Relaxed point defects in Nd2As4O9 (P-1)

Each is one defect in a periodic cell, named by the atoms that it adds and removes. Nearby atoms may have rearranged, and its site needn't be the most stable one. Unless it was free, the lattice is the bulk crystal's, which may come from another functional.

O in place of one As atom (As23Nd12O55, charge -2, atomic moments summing to 0.8 μB), loosely relaxed in r2SCAN:
90
Lattice="-2.6585 -5.751 -9.2656 -8.8332 7.4387 0.0516 0.4095 9.1345 -9.2496" pbc="T T T"
As -8.561 8.794 -17.72
O -9.006 9.165 -16.091
O -2.159 4.701 -15.966
As -5.793 7.169 -15.791
As -5.419 3.937 -15.644
O -2.611 0.741 -15.45
O -4.915 5.688 -15.04
Nd -9.48 6.943 -15.015
O -4.256 2.928 -14.865
Nd -1.844 2.972 -14.717
O -6.897 7.375 -14.403
O -6.567 3.827 -14.282
O -8.411 11.321 -14.219
O -8.869 5.175 -13.357
O -9.247 8.582 -13.337
O -1.924 5.164 -13.069
Nd -7.076 9.551 -12.912
Nd -5.145 2.091 -12.799
Nd -6.338 5.622 -12.726
O -4.725 9.406 -12.666
O -2.773 1.987 -12.554
O -10.941 6.743 -12.549
O -4.037 6.772 -12.461
Nd -8.365 13.016 -12.453
O -4.416 4.29 -12.265
O -6.35 11.724 -12.163
As -10.026 5.319 -12.078
As -3.425 8.478 -11.986
As -10.249 8.572 -11.862
As -3.1 5.302 -11.755
O -6.913 3.362 -11.58
O -8.878 10.5 -11.532
O -5.14 0.038 -11.361
O -6.999 7.641 -11.449
O -8.983 15.094 -11.393
O -9.28 5.417 -10.617
O -4.056 -2.123 -10.295
O -6.377 5.481 -10.24
O -8.712 12.703 -10.161
As -7.067 3.807 -9.91
As -7.017 7.15 -9.78
As -8.953 11.029 -9.835
As -4.785 -0.494 -9.72
As -0.116 8.075 -9.749
O -3.229 0.357 -9.568
O -7.261 10.411 -9.385
O -5.498 3.032 -9.321
O -5.363 7.764 -9.321
As -1.774 -0.176 -8.571
As -3.986 3.629 -8.584
As -5.831 11.094 -8.604
As -3.978 7.053 -8.432
O -6.491 12.792 -8.214
O -4.573 5.33 -8.12
O -2.365 -1.592 -7.853
O -2.187 0.872 -7.099
O -4.203 3.141 -6.92
O -6.093 10.61 -6.938
O -4.365 7.488 -6.797
As -1.319 5.511 -6.56
As -0.974 2.201 -6.46
As -8.17 5.478 -6.475
As -7.781 2.317 -6.408
O -4.826 -0.961 -6.232
O -6.8 6.495 -6.122
O -0.347 4.007 -5.977
O -7.138 4.007 -5.92
Nd -2.896 -2.5 -5.823
O -8.48 8.719 -5.842
O -6.493 1.358 -5.729
Nd -4.892 5.174 -5.661
Nd -4.165 1.206 -5.451
Nd -6.064 8.657 -5.48
O -2.364 5.624 -5.113
O -1.963 2.17 -5.022
O -9.202 5.585 -5.033
O -2.783 -0.505 -4.171
O -4.683 6.934 -4.052
O -4.351 3.448 -4.024
Nd -0.591 0.373 -3.663
Nd -1.78 3.923 -3.475
O -7.055 7.723 -3.431
O -6.358 5.08 -3.219
O -8.635 9.997 -3.112
As -5.798 6.807 -2.658
As -5.395 3.602 -2.586
O -2.401 1.75 -2.422
O -0.51 0.766 -0.983
As -1.952 1.856 -0.745
O -7.577 6.187 -0.224

O in place of one As atom (As23Nd12O55, charge -4, atomic moments summing to 0.6 μB), loosely relaxed in r2SCAN:
90
Lattice="-2.6585 -5.751 -9.2656 -8.8332 7.4387 0.0516 0.4095 9.1345 -9.2496" pbc="T T T"
As -8.496 8.657 -17.811
O -9.011 9.107 -16.216
O -2.064 4.766 -16.064
As -5.762 7.208 -15.808
As -5.481 4.024 -15.722
O -2.633 0.785 -15.53
O -4.886 5.716 -15.109
Nd -9.531 6.915 -15.088
O -4.261 3.018 -15.036
Nd -1.844 2.995 -14.874
O -6.857 7.379 -14.402
O -6.587 3.9 -14.311
O -8.39 11.231 -14.349
O -8.96 5.211 -13.397
O -9.25 8.505 -13.358
O -1.943 5.175 -13.194
Nd -5.154 2.15 -12.959
Nd -7.063 9.515 -12.976
O -2.758 2.052 -12.709
Nd -6.338 5.643 -12.707
O -4.709 9.408 -12.632
Nd -8.361 12.954 -12.617
O -2.173 -0.637 -12.403
O -4.05 6.776 -12.417
O -4.414 4.31 -12.311
O -6.342 11.706 -12.29
As -10.001 5.401 -12.03
As -3.421 8.472 -11.931
As -10.291 8.631 -11.915
As -3.063 5.295 -11.838
O -8.838 10.55 -11.66
O -6.889 3.418 -11.595
O -9.015 14.926 -11.549
O -5.138 0.424 -11.436
O -6.939 7.679 -11.438
O -9.038 5.552 -10.7
O -8.585 12.693 -10.268
O -6.335 5.517 -10.204
O -4.963 -1.719 -10.117
As -7.09 3.854 -9.926
As -0.065 7.744 -9.865
As -8.931 11.038 -9.948
As -7.041 7.169 -9.776
As -5.197 -0.038 -9.711
O -7.082 15.029 -9.654
O -7.266 10.346 -9.471
O -3.531 0.563 -9.256
O -5.578 3.086 -9.22
O -5.424 7.792 -9.192
As -4.01 3.623 -8.558
As -5.831 10.956 -8.628
As -2.001 -0.089 -8.486
As -3.994 7.052 -8.39
O -6.433 12.669 -8.245
O -2.375 -1.716 -8.133
O -4.574 5.33 -8.06
O -6.172 10.502 -6.973
O -4.177 3.128 -6.892
O -2.251 0.513 -6.782
O -4.326 7.481 -6.745
As -8.108 5.432 -6.559
As -7.702 2.262 -6.492
As -1.272 5.389 -6.457
As -0.961 2.185 -6.399
O -4.787 -0.949 -6.228
O -6.773 6.461 -6.117
Nd -2.791 -2.399 -5.985
O -7.1 3.956 -5.948
O -6.443 1.305 -5.772
O -0.207 4.079 -5.789
Nd -4.836 5.161 -5.609
O -8.482 8.725 -5.631
Nd -4.089 1.211 -5.406
Nd -6.105 8.638 -5.445
O -9.209 5.501 -5.181
O -2.349 5.606 -5.035
O -1.939 2.242 -4.906
O -2.766 -0.514 -4.094
O -4.713 6.978 -4.075
O -4.296 3.467 -3.905
Nd -0.597 0.438 -3.546
O -7.051 7.725 -3.37
O -6.339 5.083 -3.264
Nd -1.853 3.951 -3.166
O -8.616 10.057 -2.801
As -5.448 3.593 -2.551
As -5.781 6.795 -2.649
O -2.191 1.717 -2.192
O -0.342 0.382 -0.958
As -1.57 1.712 -0.512

O in place of one As atom (As23Nd12O55, charge -6, atomic moments summing to 0.6 μB), loosely relaxed in r2SCAN:
90
Lattice="-2.6585 -5.751 -9.2656 -8.8332 7.4387 0.0516 0.4095 9.1345 -9.2496" pbc="T T T"
O -8.458 9.671 -16.433
O -2.671 4.695 -16.204
As -5.791 7.19 -15.768
O -2.445 0.958 -15.554
As -5.485 3.978 -15.493
O -4.95 5.731 -14.955
Nd -9.497 6.873 -14.948
O -4.287 2.999 -14.73
Nd -1.88 3.093 -14.718
O -6.909 7.425 -14.387
O -8.374 11.184 -14.286
O -6.609 3.852 -14.106
O -9.308 8.689 -13.389
O -2.032 5.162 -13.236
O -8.816 5.303 -13.149
Nd -7.065 9.592 -12.949
Nd -8.102 13.077 -12.863
O -4.716 9.39 -12.717
O -2.798 2.033 -12.564
Nd -5.182 2.137 -12.605
Nd -6.405 5.753 -12.622
O -10.914 6.849 -12.429
O -4.025 6.823 -12.419
O -6.21 11.672 -12.316
O -4.5 4.372 -12.211
As -3.395 8.535 -12.001
As -10.301 8.54 -11.901
As -10.02 5.303 -11.829
As -3.099 5.326 -11.83
O -8.742 10.901 -11.584
O -5.153 0.068 -11.431
O -7.092 7.836 -11.444
O -7.271 2.682 -11.262
O -4.078 -2.056 -10.475
O -6.775 5.555 -10.365
O -8.048 13.026 -10.311
As -8.755 11.383 -9.912
As -8.699 14.73 -9.865
As -4.765 -0.507 -9.816
As -7.007 7.174 -9.795
O -3.179 0.321 -9.645
O -5.017 2.786 -9.628
O -5.237 7.678 -9.501
As -7.666 2.833 -9.441
O -7.27 10.531 -9.363
As -8.526 0.347 -8.981
As -3.839 3.519 -8.663
As -1.829 -0.296 -8.569
As -3.946 7 -8.467
As -5.827 11.203 -8.443
O -4.557 5.304 -8.217
O -2.461 -1.791 -8.077
O -6.452 12.745 -7.945
O -2.241 0.589 -7.035
O -4.276 3.107 -6.981
O -4.406 7.492 -6.854
O -6.097 10.482 -6.84
O -10.451 3.239 -6.71
As -7.855 2.079 -6.579
As -0.957 2.09 -6.64
As -8.153 5.47 -6.576
As -1.168 5.635 -6.537
O -4.801 -0.957 -6.239
O -6.815 6.557 -6.242
Nd -2.829 -2.371 -5.881
O -6.503 1.228 -5.853
O -0.258 4.241 -5.852
O -7.219 4.126 -5.819
Nd -4.946 5.187 -5.767
O -8.513 8.648 -5.82
Nd -4.15 1.27 -5.483
Nd -6.111 8.626 -5.452
O -1.948 2.208 -5.181
O -9.273 5.689 -5.18
O -2.274 5.811 -5.133
O -2.763 -0.516 -4.199
O -4.278 3.497 -4.176
O -4.663 6.943 -4.106
Nd -1.724 3.972 -3.663
Nd -0.588 0.464 -3.594
O -6.324 4.998 -3.434
O -7.015 7.81 -3.369
O -8.593 10.119 -3.331
As -5.333 3.659 -2.729
O -2.547 1.86 -2.641
As -5.7 6.909 -2.639
O -9.297 5.862 -2.336
O -0.671 0.918 -1.167
As -2.053 1.891 -0.933
O -7.567 6.389 -0.29

Nd in place of one O atom (As24Nd13O53, charge +1), loosely relaxed in r2SCAN:
90
Lattice="-2.6585 -5.751 -9.2656 -8.8332 7.4387 0.0516 0.4095 9.1345 -9.2496" pbc="T T T"
As -8.647 8.711 -17.748
O -1.812 4.85 -16.252
O -8.852 9.136 -16.084
As -5.324 4.034 -15.819
As -5.652 7.312 -15.813
O -2.464 0.829 -15.407
O -4.794 5.749 -15.191
O -4.065 3.063 -15.14
Nd -9.357 6.907 -14.946
Nd -10.523 10.423 -14.736
O -6.397 3.818 -14.387
O -6.774 7.393 -14.427
O -8.277 11.348 -14.334
O -9.172 8.691 -13.363
O -8.722 5.149 -13.331
O -1.828 5.214 -13.287
Nd -5.074 2.111 -13.018
Nd -6.2 5.602 -12.869
Nd -6.993 9.548 -12.915
O -2.712 2.013 -12.736
O -10.759 6.776 -12.721
Nd -8.177 12.955 -12.558
O -3.93 6.763 -12.48
O -4.685 9.408 -12.487
O -4.282 4.273 -12.419
O -6.215 11.707 -12.151
As -10.304 8.47 -12.003
As -9.849 5.321 -11.92
As -2.972 5.265 -11.905
As -3.39 8.448 -11.839
O -6.769 3.251 -11.644
O -6.962 7.577 -11.504
O -8.694 10.728 -11.508
O -4.975 0.314 -11.425
O -6.236 5.381 -10.395
O -4.922 -1.886 -10.174
O -8.558 12.877 -10.132
As -6.961 3.708 -9.991
As -6.757 7.017 -9.893
As -9.14 11.138 -9.884
As -5.327 -0.114 -9.761
As -0.25 7.197 -9.837
As -2.283 -0.678 -9.458
O -5.145 7.666 -9.52
O -5.513 2.968 -9.216
O -7.488 15.19 -9.192
O -4.018 -4.255 -8.955
O -3.756 0.282 -8.975
O -7.781 10.403 -8.912
As -2.268 -3.828 -8.684
As -3.925 3.54 -8.571
As -6.065 11.031 -8.623
As -3.867 7.007 -8.397
O -2.54 -2.079 -8.212
O -4.473 5.279 -8.161
O -6.577 12.733 -8.142
Nd -8.741 7.497 -7.588
O -5.949 10.568 -6.958
O -4.047 3.093 -6.891
O -4.507 7.429 -6.846
As -7.561 2.222 -6.499
As -1.225 5.703 -6.548
As -0.892 2.549 -6.44
O -7.019 6.507 -6.171
O -4.662 -0.889 -6.096
As -8.271 5.156 -6.069
O -6.827 3.85 -6.043
O -0.265 4.161 -6.039
O -1.131 -0.58 -5.942
O -8.291 9.077 -5.878
Nd -2.799 -2.231 -5.727
O -6.379 1.22 -5.698
Nd -4.89 5.182 -5.713
Nd -5.94 8.728 -5.353
Nd -4.115 1.309 -5.216
O -2.267 5.693 -5.11
O -1.858 2.276 -5.004
O -4.684 6.927 -4.095
O -2.772 -0.451 -4.02
O -4.228 3.513 -3.951
Nd -0.565 0.462 -3.765
O -7.046 7.722 -3.422
Nd -1.644 4.014 -3.296
O -6.339 5.07 -3.255
O -8.535 10.066 -3.056
As -5.779 6.796 -2.686
As -5.323 3.66 -2.552
O -2.167 1.742 -2.319
O -9.335 5.925 -2.229
As -2.717 2.083 -0.703

Nd in place of one O atom (As24Nd13O53, charge +3), loosely relaxed in r2SCAN:
90
Lattice="-2.6585 -5.751 -9.2656 -8.8332 7.4387 0.0516 0.4095 9.1345 -9.2496" pbc="T T T"
As -8.722 8.728 -17.879
O -1.792 4.817 -16.183
O -8.645 9.404 -16.22
As -5.34 3.97 -15.811
As -5.691 7.254 -15.841
O -2.383 0.806 -15.336
O -4.827 5.697 -15.181
O -4.1 2.998 -15.094
Nd -9.364 6.835 -14.828
Nd -1.774 2.976 -14.662
O -6.861 7.316 -14.488
O -6.439 3.786 -14.398
O -8.357 11.269 -14.411
O -8.78 5.091 -13.311
O -9.186 8.653 -13.341
O -1.81 5.146 -13.233
Nd -5.092 2.092 -12.946
Nd -6.182 5.57 -12.895
Nd -7.007 9.537 -12.949
Nd -8.09 13.109 -12.884
O -2.718 1.97 -12.61
O -3.86 6.77 -12.565
O -10.75 6.759 -12.549
O -4.671 9.425 -12.53
O -6.188 11.725 -12.472
O -4.261 4.272 -12.409
As -3.332 8.483 -11.953
As -2.965 5.268 -11.872
As -10.264 8.462 -11.921
As -9.838 5.26 -11.847
O -6.787 3.3 -11.665
O -6.838 7.576 -11.571
O -8.665 10.762 -11.648
O -4.956 0.299 -11.356
O -6.163 5.387 -10.399
O -8.357 12.902 -10.303
O -4.795 -1.886 -10.123
As -9.141 11.276 -10.09
As -6.96 3.741 -10.006
As -6.577 7.049 -9.955
As -0.274 7.114 -9.915
As -5.28 -0.146 -9.695
O -4.954 7.645 -9.583
O -5.52 2.962 -9.253
As -2.2 -0.604 -9.128
O -7.818 10.427 -9.028
O -7.649 15.187 -9.007
O -4.012 -4.213 -8.846
O -3.749 0.305 -8.834
As -2.273 -3.795 -8.59
As -3.95 3.519 -8.576
As -6.114 11.109 -8.607
As -3.77 6.965 -8.358
O -4.459 5.262 -8.158
O -2.512 -2.041 -7.999
Nd -8.468 8.255 -8.045
O -6.584 12.803 -8.006
O -6.148 10.475 -7.004
O -4.15 3.094 -6.887
O -4.459 7.392 -6.828
As -7.871 1.882 -6.661
O -7.19 6.876 -6.714
As -8.201 5.384 -6.634
As -1.176 5.716 -6.464
As -1.067 2.61 -6.364
O -4.735 -0.932 -6.073
O -6.545 1.08 -5.891
O -8.542 8.977 -5.873
O -0.312 4.142 -5.848
O -7.065 4.397 -5.722
Nd -4.829 5.162 -5.702
Nd -2.897 -2.343 -5.619
Nd -5.962 8.689 -5.375
Nd -4.267 1.3 -5.306
O -9.316 5.718 -5.259
O -2.249 5.736 -5.054
O -2.006 2.239 -4.962
O -2.753 -0.384 -4.203
O -4.709 6.904 -4.081
O -4.2 3.587 -3.941
Nd -0.567 0.484 -3.665
O -7.073 7.641 -3.516
Nd -1.686 4.005 -3.279
O -6.317 5.083 -3.03
O -8.565 10.058 -2.98
As -5.788 6.826 -2.655
As -5.329 3.571 -2.563
O -2.161 1.72 -2.24
O -9.288 5.973 -2.244
As -2.691 2.111 -0.628

Nd in place of one O atom (As24Nd13O53, charge +5), loosely relaxed in r2SCAN:
90
Lattice="-2.6585 -5.751 -9.2656 -8.8332 7.4387 0.0516 0.4095 9.1345 -9.2496" pbc="T T T"
As -8.49 8.73 -17.932
O -8.816 9.065 -16.272
As -5.29 4.233 -15.848
O -4.567 5.931 -15.32
As -5.337 7.616 -15.348
O -4.02 3.239 -15.213
Nd -9.373 6.867 -15.041
Nd -10.536 10.246 -15.026
O -6.374 4.053 -14.44
O -8.408 11.312 -14.347
O -6.655 7.395 -14.222
O -3.995 8.183 -14.189
O -9.189 8.669 -13.505
O -8.785 5.181 -13.33
Nd -5.045 2.218 -13.182
O -1.988 5.877 -13.148
O -2.718 2.053 -12.963
Nd -7.071 9.586 -12.861
Nd -8.15 13.098 -12.753
O -10.842 6.82 -12.748
Nd -6.41 5.578 -12.611
O -4.358 4.494 -12.547
O -6.213 11.74 -12.235
Nd -2.805 8.007 -12.112
As -10.329 8.547 -12.118
As -9.913 5.403 -11.955
O -5.07 0.154 -11.756
As -2.844 4.879 -11.814
O -8.739 10.829 -11.659
O -6.695 3.335 -11.597
O -0.323 7.724 -11.553
O -4.884 9.246 -11.504
O -7.277 7.632 -11.391
O -3.397 6.313 -10.875
O -4.561 -2.159 -10.719
O -8.593 12.952 -10.307
O -6.667 5.482 -10.163
As -5.075 -0.43 -10.126
As -9.284 11.258 -10.077
As -7.156 3.673 -9.953
O -3.399 0.141 -9.753
As -0.157 7.236 -9.841
As -4.625 9.366 -9.828
As -7.298 7.135 -9.744
O -3.493 -4.516 -9.578
O -7.27 15.145 -9.542
O -5.575 7.891 -9.196
O -5.746 3.107 -9.005
O -7.931 10.501 -9.046
As -10.746 3.537 -8.94
As -4.083 3.721 -8.777
As -2.101 -0.399 -8.677
As -6.307 10.983 -8.682
O -2.506 -2.206 -8.558
As -3.876 7.019 -8.361
O -6.418 12.705 -8.358
O -4.597 5.396 -8.162
O -10.867 3.056 -7.242
O -2.82 -0.187 -7.075
O -3.945 3.205 -7.111
O -6.037 10.55 -7.056
As -1.187 5.445 -6.807
O -4.218 7.477 -6.753
As -0.705 2.198 -6.61
As -8.044 5.522 -6.563
O 0.193 6.43 -6.452
As -7.647 2.295 -6.448
Nd -2.639 -2.443 -6.132
O -0.266 3.954 -6.085
O -6.722 6.529 -6.131
O -7.134 4.029 -5.854
O -8.208 8.833 -5.811
O -6.384 1.347 -5.652
Nd -4.028 1.438 -5.721
Nd -4.804 5.209 -5.686
Nd -5.88 8.708 -5.469
O -2.253 5.66 -5.402
O -1.778 1.945 -5.155
O -9.206 5.72 -5.182
O -4.559 6.994 -4.153
O -4.177 3.396 -4.133
Nd -1.63 3.986 -3.809
Nd -9.023 7.955 -3.693
O -6.167 5.1 -3.309
O -6.822 7.8 -3.325
O -8.577 10.1 -3.064
As -5.239 3.6 -2.68
As -5.542 6.806 -2.682
O -2.315 1.101 -2.49
As -2.378 1.923 -0.921

Nd in place of one O atom (As24Nd13O53, charge -3), loosely relaxed in r2SCAN:
90
Lattice="-2.6585 -5.751 -9.2656 -8.8332 7.4387 0.0516 0.4095 9.1345 -9.2496" pbc="T T T"
As -8.45 8.565 -17.667
O -9.024 9.012 -16.102
As -5.819 7.162 -15.82
As -5.416 4.025 -15.712
O -2.617 0.722 -15.481
O -4.842 5.719 -15.129
O -4.13 3.094 -15.028
Nd -9.552 6.795 -14.957
Nd -1.779 2.839 -14.774
O -6.961 7.26 -14.457
O -8.777 11.622 -14.535
O -6.474 3.878 -14.272
O -9.303 8.614 -13.437
O -2.076 5.309 -13.312
O -8.871 5.206 -13.169
Nd -7.117 9.595 -13.099
Nd -5.13 2.164 -12.908
O -2.76 2.061 -12.67
Nd -6.361 5.676 -12.73
O -4.708 9.546 -12.669
Nd -8.454 13.055 -12.697
O -10.932 6.819 -12.574
O -4.119 6.883 -12.504
O -6.463 11.767 -12.524
O -4.43 4.365 -12.319
As -3.47 8.579 -11.95
As -3.131 5.419 -11.896
As -10.291 8.571 -11.934
As -9.985 5.45 -11.768
O -8.92 10.502 -11.693
O -6.855 3.387 -11.508
O -7.007 7.743 -11.488
O -5.011 0.327 -11.405
O -9.006 15.126 -11.35
O -8.559 12.656 -10.362
O -5.197 -1.933 -10.341
O -6.382 5.615 -10.3
As -8.921 11.021 -9.99
As -6.806 3.883 -9.851
As -6.963 7.312 -9.804
As -4.963 -0.208 -9.734
O -3.195 -0.35 -9.621
As -0.017 7.615 -9.629
O -5.14 3.265 -9.495
O -7.239 10.327 -9.527
O -7.005 14.943 -9.541
O -5.304 7.892 -9.357
As -2.465 -4.95 -8.979
O -4.089 -4.001 -8.735
As -3.648 3.901 -8.657
As -5.871 10.914 -8.547
As -1.83 -0.448 -8.37
As -3.899 7.251 -8.415
O -4.436 5.507 -8.224
O -6.497 12.599 -8.133
O -1.884 -2.165 -7.849
As -6.387 1.914 -7.345
Nd -8.806 3.621 -7.204
O -3.672 3.389 -6.998
O -2.659 0.143 -6.937
O -6.266 10.422 -6.907
O -4.328 7.574 -6.775
O -6.531 3.651 -6.685
As -8.358 6.37 -6.735
As -1.34 5.492 -6.54
As -0.777 2.234 -6.322
O -4.901 -0.953 -6.173
O -6.759 6.599 -5.986
O -0.357 4.034 -5.921
O -6.58 1.097 -5.768
Nd -4.938 5.191 -5.765
Nd -2.919 -2.101 -5.748
Nd -4.163 1.316 -5.547
O -9.245 5.43 -5.338
Nd -6.012 8.696 -5.252
O -8.311 9.035 -5.314
O -2.343 5.673 -5.079
O -1.923 2.154 -4.952
O -2.751 -0.452 -4.097
O -4.336 3.489 -4.042
O -4.668 6.938 -4.02
Nd -0.526 0.542 -3.418
Nd -1.792 3.975 -3.401
O -6.39 5.084 -3.328
O -7.005 7.738 -3.201
O -8.691 10.166 -2.759
As -5.528 3.553 -2.706
As -5.746 6.71 -2.605
O -2.234 1.587 -2.172
As -2.774 2.05 -0.588

Nd in place of one O atom (As24Nd13O53, charge +2, atomic moments summing to 0.5 μB), loosely relaxed in r2SCAN:
90
Lattice="-2.6585 -5.751 -9.2656 -8.8332 7.4387 0.0516 0.4095 9.1345 -9.2496" pbc="T T T"
As -8.697 8.749 -17.866
O -1.794 4.805 -16.187
O -8.645 9.422 -16.208
As -5.351 3.974 -15.806
As -5.692 7.254 -15.831
O -2.388 0.798 -15.353
O -4.822 5.7 -15.184
O -4.105 3.006 -15.093
Nd -9.36 6.831 -14.82
Nd -1.776 2.974 -14.668
O -6.853 7.323 -14.472
O -6.451 3.796 -14.399
O -8.366 11.272 -14.39
O -8.789 5.086 -13.31
O -9.191 8.665 -13.339
O -1.822 5.154 -13.247
Nd -5.103 2.093 -12.956
Nd -6.209 5.573 -12.864
Nd -7.013 9.537 -12.914
Nd -8.098 13.118 -12.879
O -2.727 1.966 -12.627
O -10.745 6.761 -12.573
O -3.87 6.77 -12.583
O -4.672 9.419 -12.525
O -4.27 4.271 -12.418
O -6.195 11.729 -12.439
As -3.334 8.471 -11.956
As -2.976 5.273 -11.886
As -10.277 8.457 -11.925
As -9.847 5.262 -11.831
O -6.79 3.302 -11.67
O -6.88 7.571 -11.554
O -8.676 10.787 -11.624
O -4.959 0.299 -11.369
O -6.157 5.384 -10.398
O -8.367 12.942 -10.299
O -4.815 -1.893 -10.137
As -9.164 11.322 -10.07
As -6.956 3.766 -10.007
As -6.649 7.06 -9.913
As -0.266 7.153 -9.906
As -5.235 -0.135 -9.691
O -4.943 7.566 -9.616
O -5.512 2.958 -9.268
As -2.13 -0.661 -9.244
O -7.865 10.533 -8.994
O -7.625 15.209 -9.013
O -4 -4.215 -8.864
O -3.68 0.285 -8.891
As -2.254 -3.812 -8.6
As -3.949 3.499 -8.569
As -6.139 11.114 -8.613
As -3.776 6.955 -8.384
O -4.439 5.239 -8.152
Nd -8.495 8.233 -8.077
O -2.457 -2.059 -8.039
O -6.558 12.83 -8
O -6.166 10.497 -7
O -4.182 3.075 -6.882
O -4.463 7.39 -6.845
O -7.172 6.838 -6.687
As -7.862 1.9 -6.629
As -8.197 5.371 -6.636
As -1.169 5.675 -6.471
As -1.014 2.566 -6.347
O -4.726 -0.928 -6.094
O -6.55 1.083 -5.855
O -0.297 4.128 -5.817
O -8.502 8.957 -5.803
Nd -2.88 -2.339 -5.651
O -7.071 4.371 -5.7
Nd -4.854 5.175 -5.723
Nd -5.974 8.676 -5.393
Nd -4.261 1.299 -5.297
O -9.311 5.715 -5.246
O -2.251 5.731 -5.068
O -2.005 2.239 -4.962
O -2.755 -0.391 -4.206
O -4.71 6.899 -4.086
O -4.212 3.592 -3.944
Nd -0.566 0.484 -3.683
O -7.066 7.651 -3.498
Nd -1.684 4.009 -3.283
O -6.321 5.091 -3.014
O -8.574 10.059 -2.97
As -5.328 3.582 -2.554
As -5.776 6.836 -2.649
O -2.178 1.713 -2.251
O -9.286 5.995 -2.24
As -2.69 2.107 -0.634

Nd in place of one O atom (As24Nd13O53, charge +4, atomic moments summing to 0.6 μB), loosely relaxed in r2SCAN:
90
Lattice="-2.6585 -5.751 -9.2656 -8.8332 7.4387 0.0516 0.4095 9.1345 -9.2496" pbc="T T T"
As -8.666 8.706 -17.815
O -1.71 4.888 -16.193
O -8.677 9.393 -16.193
As -5.33 3.985 -15.866
As -5.671 7.29 -15.908
O -2.436 0.769 -15.401
O -4.791 5.731 -15.252
O -4.085 3.036 -15.145
Nd -9.409 6.852 -14.82
Nd -1.769 2.959 -14.749
O -6.842 7.34 -14.557
O -6.4 3.838 -14.424
O -8.38 11.256 -14.384
O -9.22 8.645 -13.377
O -1.839 5.131 -13.282
O -8.789 5.157 -13.252
Nd -5.06 2.096 -12.988
Nd -6.101 5.634 -12.973
Nd -7.041 9.545 -12.998
Nd -8.149 13.079 -12.85
O -2.717 2.012 -12.677
O -3.848 6.76 -12.559
O -4.715 9.387 -12.575
O -10.817 6.786 -12.509
O -4.278 4.269 -12.385
O -6.228 11.706 -12.435
As -3.365 8.494 -11.952
As -2.944 5.234 -11.884
As -10.283 8.52 -11.939
O -6.859 3.243 -11.769
As -9.896 5.311 -11.827
O -6.947 7.53 -11.674
O -8.747 10.765 -11.686
O -4.936 0.298 -11.405
O -8.959 15.068 -11.447
O -6.276 5.352 -10.48
O -8.338 12.883 -10.301
O -4.57 -1.851 -10.163
As -6.956 3.634 -10.09
As -7.171 6.822 -10.142
As -9.061 11.236 -10.069
As -0.254 7.074 -9.858
As -5.139 -0.141 -9.736
O -5.417 2.941 -9.47
O -7.579 10.45 -9.239
O -5.887 7.641 -9.09
O -7.574 15.142 -9.057
As -2.01 -0.5 -8.983
O -3.53 0.394 -9.005
O -3.852 -4.214 -8.928
As -2.145 -3.773 -8.605
As -3.992 3.62 -8.582
As -5.97 11.09 -8.6
As -4.206 7.021 -8.462
O -4.716 5.286 -8.149
O -2.46 -1.961 -8.041
O -6.518 12.717 -7.958
Nd -7.758 8.456 -7.842
O -6.266 10.244 -7.066
O -4.244 3.117 -6.929
O -4.381 7.449 -6.809
As -7.854 2.008 -6.624
As -8.168 5.511 -6.54
As -1.227 5.656 -6.517
As -0.963 2.49 -6.352
O -6.93 6.799 -6.297
O -4.708 -0.89 -6.15
O -6.539 1.165 -5.891
O -0.335 4.091 -5.841
O -7.181 4.241 -5.804
Nd -4.943 5.203 -5.69
O -8.435 8.935 -5.699
Nd -2.901 -2.325 -5.606
Nd -4.276 1.331 -5.307
O -9.302 5.751 -5.181
O -2.278 5.729 -5.098
O -2.006 2.17 -5.017
Nd -5.866 8.708 -5.038
O -2.756 -0.384 -4.165
O -4.231 3.552 -3.971
O -4.687 6.866 -4.021
Nd -0.55 0.452 -3.586
Nd -1.726 4.001 -3.376
O -7.024 7.673 -3.232
O -6.326 5.062 -3.097
O -8.588 10.074 -2.965
As -5.351 3.555 -2.579
As -5.721 6.735 -2.547
O -2.194 1.732 -2.257
As -2.574 2.184 -0.623
